Relaxed point defects in Ag2InGaTe2Se2 (C2)

Each is one defect in a periodic cell, named by the atoms that it adds and removes. Nearby atoms may have rearranged, and its site needn't be the most stable one. Unless it was free, the lattice is the bulk crystal's, which may come from another functional.

Cd in place of one In atom (Ag12CdGa6In5Se12Te12, charge -1), loosely relaxed in r2SCAN+rVV10:
48
Lattice="8.9067 5.9254 4.4916 8.9067 -5.9254 4.4916 8.6755 0 -8.7232" pbc="T T T"
Te 13.215 1.612 -6.403
Se 10.91 -1.476 -4.428
Se 15.324 4.437 -4.427
Ag 13.163 -0.151 -4.277
In 8.749 0.003 -4.337
Se 15.39 -1.505 -4.065
Te 17.533 -4.322 -2.097
Ag 10.988 -2.765 -2.067
Ga 15.37 -2.827 -2.079
Te 8.867 1.606 -2.067
Te 13.147 1.618 -2.133
Ga 10.995 3.104 -2.102
Te 13.258 -4.35 -2.011
Ag 19.82 -2.78 -2.037
Te 17.684 1.63 -1.982
Ga 19.788 3.087 -1.97
Ag 15.421 3.182 -2.049
Se 6.591 -1.503 -0.063
Se 10.984 4.428 -0.054
Se 15.403 -1.494 -0.012
Ag 8.835 -0.124 0.077
Ag 17.653 -0.114 0.125
In 4.432 -0.003 0.064
In 13.252 0.005 0.123
Ag 13.234 5.764 0.114
In 22.071 -0.004 0.19
Se 11.108 -1.496 0.298
Se 15.508 4.437 0.346
Se 19.913 -1.495 0.352
Te 8.81 1.614 2.217
Ga 6.7 3.08 2.247
Te 13.239 -4.359 2.272
Te 8.962 -4.312 2.342
Ag 6.644 -2.785 2.329
Te 17.627 1.597 2.314
Ag 11.049 3.177 2.348
Ga 11.116 -2.829 2.351
Ag 15.484 -2.761 2.354
Te 13.351 1.626 2.388
Ga 15.491 3.104 2.376
Se 11.102 -1.509 4.35
Ag 13.31 -0.147 4.499
Cd 8.907 -0.02 4.476
Ag 8.905 5.782 4.465
In 17.738 -0.002 4.576
Se 15.581 -1.476 4.72
Se 11.182 4.442 4.718
Te 13.274 1.6 6.664

Cd in place of one In atom (Ag12CdGa6In5Se12Te12, charge +1), loosely relaxed in r2SCAN+rVV10:
48
Lattice="8.9067 5.9254 4.4916 8.9067 -5.9254 4.4916 8.6755 0 -8.7232" pbc="T T T"
Te 13.34 1.578 -6.326
Se 10.759 -1.614 -4.501
Se 15.231 4.713 -4.351
Ag 12.918 -0.212 -4.251
In 8.706 0.018 -4.338
Se 15.166 -1.612 -4.063
Te 17.591 1.851 -2.745
Te 13.127 1.612 -2.181
Ga 19.817 3.248 -2.201
Te 17.523 -4.281 -2.076
Ga 15.3 -2.905 -2.054
Te 8.831 1.635 -2.053
Ga 10.993 3.089 -2.095
Ag 15.305 3.302 -2.088
Ag 19.905 -2.886 -1.986
Te 13.147 -4.336 -1.902
Ag 10.988 -2.596 -1.929
Ag 8.925 -0.477 -0.38
Se 15.379 -1.418 -0.109
Se 6.618 -1.547 -0.037
In 4.612 0.141 0.026
Se 10.952 4.35 -0.012
In 13.269 0.102 0.118
Ag 13.2 5.645 0.126
In 21.902 0.153 0.234
Se 19.893 -1.524 0.339
Se 15.502 4.395 0.313
Se 11.157 -1.395 0.426
Ag 17.606 -0.308 0.422
Te 13.33 -4.35 2.176
Ag 15.498 -2.665 2.237
Te 8.957 -4.241 2.261
Ag 6.536 -2.882 2.318
Te 17.691 1.662 2.273
Ga 11.186 -2.898 2.36
Te 13.38 1.604 2.437
Ga 15.495 3.093 2.365
Ag 11.174 3.274 2.41
Ga 6.675 3.228 2.479
Te 8.908 1.806 3.093
Se 11.315 -1.62 4.389
Cd 8.898 -0.804 4.479
Ag 13.568 -0.228 4.474
In 17.772 0.012 4.535
Se 11.265 4.736 4.638
Se 15.742 -1.628 4.784
Te 13.143 1.566 6.583
Ag 17.792 0.02 8.912

One Ag vacancy (Ag15Ga8In8Se16Te16), relaxed in r2SCAN+rVV10:
63
Lattice="8.9837 0 8.8966 -4.4919 -11.8508 -4.4483 -4.8001 0 -22.0681" pbc="T T T"
Ag -7.209 -8.814 -24.312
Se -6.959 -7.451 -21.969
Te -4.801 -10.222 -19.903
Te -4.693 -4.295 -19.821
Se -2.561 -1.48 -17.811
Ag -4.71 -6.05 -17.683
Se -2.465 -7.421 -17.478
Te -0.423 -10.435 -15.714
Te -4.629 -10.218 -15.402
Ga -2.419 -8.788 -15.44
Te -0.201 -4.301 -15.353
Ag -2.484 -2.741 -15.44
Ga 1.928 -2.767 -15.344
Se -2.46 -7.426 -13.4
Se 2.054 -1.314 -13.418
In -0.223 -11.816 -13.318
In -4.621 -5.93 -13.253
Ag -0.207 -6.047 -13.204
In -0.196 -0.027 -13.203
Se -2.396 -1.467 -13.069
Te -4.684 -10.269 -11.07
Te -0.238 -4.286 -11.069
Ag 2.038 -2.681 -11.146
Te -0.116 -10.269 -10.998
Ga 2.019 -8.755 -11.013
Ag -2.4 -8.712 -11.034
Ga -2.4 -2.812 -11.034
Se 1.996 -7.398 -8.979
In -0.179 -5.93 -8.815
Ag -0.114 -0.12 -8.813
In -4.577 -11.816 -8.75
Se -2.341 -7.426 -8.668
Se 2.125 -1.504 -8.653
Te -0.172 -10.218 -6.666
Ga -2.381 -8.788 -6.628
Ag 2.092 -8.645 -6.586
Te 4.23 -4.319 -6.625
Ga 2.092 -2.795 -6.586
Te -0.046 -4.319 -6.546
Te -4.377 -10.435 -6.354
Se -2.336 -7.421 -4.59
Se 2.059 -1.504 -4.519
Ag -0.09 -6.05 -4.385
Ag 4.298 -0.12 -4.358
Se 2.188 -7.398 -4.192
Te 0.001 -10.222 -2.165
Ga 2.165 -8.755 -2.159
Te -0.107 -4.295 -2.247
Te 4.421 -4.286 -2.102
Ag 2.145 -2.681 -2.025
Se 2.159 -7.451 -0.099
Se 6.58 -1.467 -0.103
Ag 4.39 -6.047 0.033
In 0 -5.939 0
In 4.38 -0.027 0.031
Se 2.129 -1.314 0.246
Ag 2.409 -8.814 2.244
Te 4.385 -4.301 2.182
Ga 2.256 -2.767 2.172
Ag 6.668 -2.741 2.269
In 4.492 -5.925 4.448
Ag 4.492 -0.095 4.448
Se 6.745 -1.48 4.639
